Relaxed crystal structures

LuAgTe2 (P3m1), relaxed in r2SCAN+rVV10:
{"group": "P3m1", "cell": {"a": 4.381, "c": 7.349}, "sites": [["Lu", "1a", 0, 0, 0], ["Te", "1b", "1/3", "2/3", 0.2177], ["Te", "1c", "2/3", "1/3", 0.759], ["Ag", "1b", "1/3", "2/3", 0.5873]]}

LuAgCd2Te4 (I-42m), relaxed in r2SCAN+rVV10:
{"group": "I-42m", "cell": {"a": 6.506, "c": 13.265}, "sites": [["Ag", "2a", 0, 0, 0], ["Lu", "2b", 0, 0, 0.5], ["Cd", "4d", 0, 0.5, 0.25], ["Te", "8i", 0.2437, 0.2437, 0.1257]]}

LuAgCd2Se4 (P3m1), relaxed in r2SCAN+rVV10:
{"group": "P3m1", "cell": {"a": 4.205, "c": 13.989}, "sites": [["Lu", "1a", 0, 0, 0], ["Se", "1b", "1/3", "2/3", 0.1019], ["Cd", "1b", "1/3", "2/3", 0.2929], ["Se", "1c", "2/3", "1/3", 0.3594], ["Cd", "1c", "2/3", "1/3", 0.5503], ["Se", "1b", "1/3", "2/3", 0.6171], ["Ag", "1b", "1/3", "2/3", 0.799], ["Se", "1c", "2/3", "1/3", 0.8905]]}

LuAgCd3Se5 (P3m1), relaxed in r2SCAN+rVV10:
{"group": "P3m1", "cell": {"a": 4.228, "c": 17.506}, "sites": [["Lu", "1a", 0, 0, 0], ["Se", "1b", "1/3", "2/3", 0.0811], ["Cd", "1b", "1/3", "2/3", 0.2334], ["Se", "1c", "2/3", "1/3", 0.286], ["Cd", "1c", "2/3", "1/3", 0.4381], ["Se", "1a", 0, 0, 0.4909], ["Cd", "1a", 0, 0, 0.6431], ["Se", "1b", "1/3", "2/3", 0.6957], ["Ag", "1b", "1/3", "2/3", 0.8409], ["Se", "1c", "2/3", "1/3", 0.9134]]}

LuAgCd3Te5 (P3m1), relaxed in r2SCAN+rVV10:
{"group": "P3m1", "cell": {"a": 4.525, "c": 18.594}, "sites": [["Lu", "1a", 0, 0, 0], ["Te", "1b", "1/3", "2/3", 0.0842], ["Cd", "1b", "1/3", "2/3", 0.2374], ["Te", "1c", "2/3", "1/3", 0.2897], ["Cd", "1c", "2/3", "1/3", 0.4427], ["Te", "1a", 0, 0, 0.4955], ["Cd", "1a", 0, 0, 0.6485], ["Te", "1b", "1/3", "2/3", 0.7011], ["Ag", "1b", "1/3", "2/3", 0.8465], ["Te", "1c", "2/3", "1/3", 0.9099]]}

LuZn3AuSe5 (P3m1), relaxed in r2SCAN+rVV10:
{"group": "P3m1", "cell": {"a": 4.027, "c": 16.672}, "sites": [["Lu", "1a", 0, 0, 0], ["Se", "1b", "1/3", "2/3", 0.0917], ["Zn", "1b", "1/3", "2/3", 0.2389], ["Se", "1c", "2/3", "1/3", 0.2851], ["Zn", "1c", "2/3", "1/3", 0.4325], ["Se", "1a", 0, 0, 0.4795], ["Zn", "1a", 0, 0, 0.6274], ["Se", "1b", "1/3", "2/3", 0.6722], ["Au", "1b", "1/3", "2/3", 0.819], ["Se", "1c", "2/3", "1/3", 0.9058]]}

LuCuCd2Se4 (P3m1), relaxed in r2SCAN+rVV10:
{"group": "P3m1", "cell": {"a": 4.146, "c": 13.498}, "sites": [["Lu", "1a", 0, 0, 0], ["Se", "1b", "1/3", "2/3", 0.1076], ["Cd", "1b", "1/3", "2/3", 0.3052], ["Se", "1c", "2/3", "1/3", 0.3782], ["Cd", "1c", "2/3", "1/3", 0.5755], ["Se", "1b", "1/3", "2/3", 0.6491], ["Cu", "1b", "1/3", "2/3", 0.8251], ["Se", "1c", "2/3", "1/3", 0.8808]]}

LuCuCd2Se4 (R3m), relaxed in r2SCAN+rVV10:
{"group": "R3m", "cell": {"a": 4.148, "c": 40.498}, "sites": [["Lu", "3a", 0, 0, 0], ["Se", "3a", 0, 0, 0.3691], ["Cd", "3a", 0, 0, 0.4351], ["Se", "3a", 0, 0, 0.7928], ["Cd", "3a", 0, 0, 0.8587], ["Se", "3a", 0, 0, 0.2164], ["Cu", "3a", 0, 0, 0.2751], ["Se", "3a", 0, 0, 0.6269]]}

LuCuCd2Se4 (Pnma), relaxed in r2SCAN+rVV10:
{"group": "Pbnm", "cell": {"a": 6.783, "b": 29.352, "c": 4.054}, "sites": [["Lu", "4c", -0.012, 0.0626, 0.75], ["Cd", "4c", 0.8862, 0.2234, 0.75], ["Cd", "4c", 0.9081, 0.3563, 0.25], ["Cu", "4c", 0.8994, 0.482, 0.75], ["Se", "4c", 0.7628, 0.0189, 0.25], ["Se", "4c", 0.7807, 0.139, 0.75], ["Se", "4c", 0.7717, 0.274, 0.25], ["Se", "4c", 0.7487, 0.4075, 0.75]]}
